Relaxed structures: P63/mmc Co(10-10) on P4/nmm NdOBr(001)

5 cells of Co(10-10) on 3 of NdOBr(001), with [0001] along [100]; the film is strained by +1.1% and −1.6% in the plane and +0.2% along its normal. The learned potential PET-MAD placed the film on the substrate, for up to three pairs of terminations. DFT then relaxed up to 6 Å on each side of the interface, with the rest of the substrate held and the rest of the film rigid, and the same atoms of each slab alone.

The interface (Br18Co60Nd18O18), relaxed in r2SCAN+rVV10:
114
Lattice="4.0469 0 0 0 12.1407 0 0 0 48" pbc="T T F"
Br 2.022 0.003 6.787
Br 2.022 4.049 6.787
Br 2.022 8.096 6.787
Nd 0.001 2.024 8.415
Nd 0.001 6.071 8.415
Nd 0.001 10.118 8.415
O 0.004 0.002 9.653
O 2.028 2.025 9.651
O 0.004 4.048 9.653
O 2.028 6.071 9.651
O 0.004 8.095 9.653
O 2.028 10.118 9.651
Nd 2.025 0.002 10.893
Nd 2.025 4.049 10.893
Nd 2.025 8.096 10.893
Br 0 2.023 12.427
Br 0 6.07 12.427
Br 0 10.117 12.427
Br 2.023 0 14.539
Br 2.023 4.047 14.539
Br 2.023 8.094 14.539
Nd 0 2.023 16.053
Nd 0 6.07 16.053
Nd 0 10.117 16.053
O 0 0 17.233
O 2.023 2.023 17.233
O 0 4.047 17.233
O 2.023 6.07 17.233
O 0 8.094 17.233
O 2.023 10.117 17.233
Nd 2.023 0 18.413
Nd 2.023 4.047 18.413
Nd 2.023 8.094 18.413
Br 0 2.023 19.928
Br 0 6.07 19.928
Br 0 10.117 19.928
Br 2.023 0 22.04
Br 2.023 4.047 22.04
Br 2.023 8.094 22.04
Nd 0.001 2.015 23.54
Nd 0.001 6.079 23.537
Nd 0.001 10.118 23.565
O 2.025 2.015 24.714
O 0.001 4.047 24.7
O 2.025 6.078 24.712
O 0.001 8.099 24.739
O 2.025 10.118 24.745
O 0.001 12.136 24.742
Nd 2.025 0.007 25.922
Nd 2.025 4.048 25.878
Nd 2.025 8.086 25.92
Br 0.002 2.051 27.366
Br 0.002 6.045 27.364
Br 0.002 10.114 27.452
Co 0.008 1.601 29.878
Co 0.008 6.469 29.878
Co 0.008 8.89 29.876
Co 0.008 11.322 29.873
Co 0.008 4.035 29.954
Co 2.031 0.386 30.548
Co 2.031 7.685 30.547
Co 2.031 2.827 30.56
Co 2.031 5.243 30.56
Co 2.031 10.106 30.576
Co 0.008 10.105 31.931
Co 0.008 0.389 31.961
Co 0.008 2.81 31.958
Co 0.008 5.259 31.959
Co 0.008 7.68 31.96
Co 2.031 1.602 32.691
Co 2.031 4.035 32.692
Co 2.031 6.468 32.692
Co 2.031 8.892 32.696
Co 2.031 11.319 32.696
Co 0.008 1.605 34.103
Co 0.008 4.035 34.102
Co 0.008 6.465 34.104
Co 0.008 8.893 34.099
Co 0.008 11.317 34.099
Co 2.031 0.392 34.843
Co 2.031 2.821 34.846
Co 2.031 5.249 34.846
Co 2.031 7.678 34.844
Co 2.031 10.106 34.849
Co 0.008 0.393 36.256
Co 0.008 2.821 36.256
Co 0.008 5.249 36.256
Co 0.008 7.677 36.256
Co 0.008 10.105 36.256
Co 2.032 1.607 36.969
Co 2.032 4.035 36.969
Co 2.032 6.463 36.969
Co 2.032 8.891 36.969
Co 2.032 11.319 36.969
Co 0.008 1.607 38.397
Co 0.008 4.035 38.397
Co 0.008 6.463 38.397
Co 0.008 8.891 38.397
Co 0.008 11.319 38.397
Co 2.032 0.393 39.111
Co 2.032 2.821 39.111
Co 2.032 5.249 39.111
Co 2.032 7.677 39.111
Co 2.032 10.105 39.111
Co 0.008 0.393 40.538
Co 0.008 2.821 40.538
Co 0.008 5.249 40.538
Co 0.008 7.677 40.538
Co 0.008 10.105 40.538
Co 2.032 1.607 41.252
Co 2.032 4.035 41.252
Co 2.032 6.463 41.252
Co 2.032 8.891 41.252
Co 2.032 11.319 41.252

The strained slab of P63/mmc Co(10-10) alone (Co60), relaxed in r2SCAN+rVV10:
60
Lattice="4.0469 0 0 0 12.1407 0 0 0 25.6" pbc="T T F"
Co 0.009 1.607 7.161
Co 0.009 4.035 7.161
Co 0.009 6.463 7.161
Co 0.009 8.891 7.161
Co 0.009 11.32 7.161
Co 2.033 0.393 7.796
Co 2.033 2.821 7.796
Co 2.033 5.249 7.796
Co 2.033 7.677 7.796
Co 2.033 10.105 7.796
Co 0.009 0.393 9.211
Co 0.009 2.821 9.211
Co 0.009 5.249 9.211
Co 0.009 7.677 9.211
Co 0.009 10.105 9.211
Co 2.033 1.607 9.952
Co 2.033 4.035 9.952
Co 2.033 6.463 9.952
Co 2.033 8.891 9.952
Co 2.033 11.32 9.952
Co 0.009 1.607 11.363
Co 0.009 4.035 11.363
Co 0.009 6.463 11.363
Co 0.009 8.891 11.363
Co 0.009 11.32 11.363
Co 2.033 0.393 12.102
Co 2.033 2.821 12.102
Co 2.033 5.249 12.102
Co 2.033 7.677 12.102
Co 2.033 10.105 12.102
Co 0.009 0.393 13.514
Co 0.009 2.821 13.514
Co 0.009 5.249 13.514
Co 0.009 7.677 13.514
Co 0.009 10.105 13.514
Co 2.033 1.607 14.227
Co 2.033 4.035 14.227
Co 2.033 6.463 14.227
Co 2.033 8.891 14.227
Co 2.033 11.32 14.227
Co 0.009 1.607 15.655
Co 0.009 4.035 15.655
Co 0.009 6.463 15.655
Co 0.009 8.891 15.655
Co 0.009 11.32 15.655
Co 2.033 0.393 16.368
Co 2.033 2.821 16.368
Co 2.033 5.249 16.368
Co 2.033 7.677 16.368
Co 2.033 10.105 16.368
Co 0.009 0.393 17.796
Co 0.009 2.821 17.796
Co 0.009 5.249 17.796
Co 0.009 7.677 17.796
Co 0.009 10.105 17.796
Co 2.033 1.607 18.509
Co 2.033 4.035 18.509
Co 2.033 6.463 18.509
Co 2.033 8.891 18.509
Co 2.033 11.32 18.509
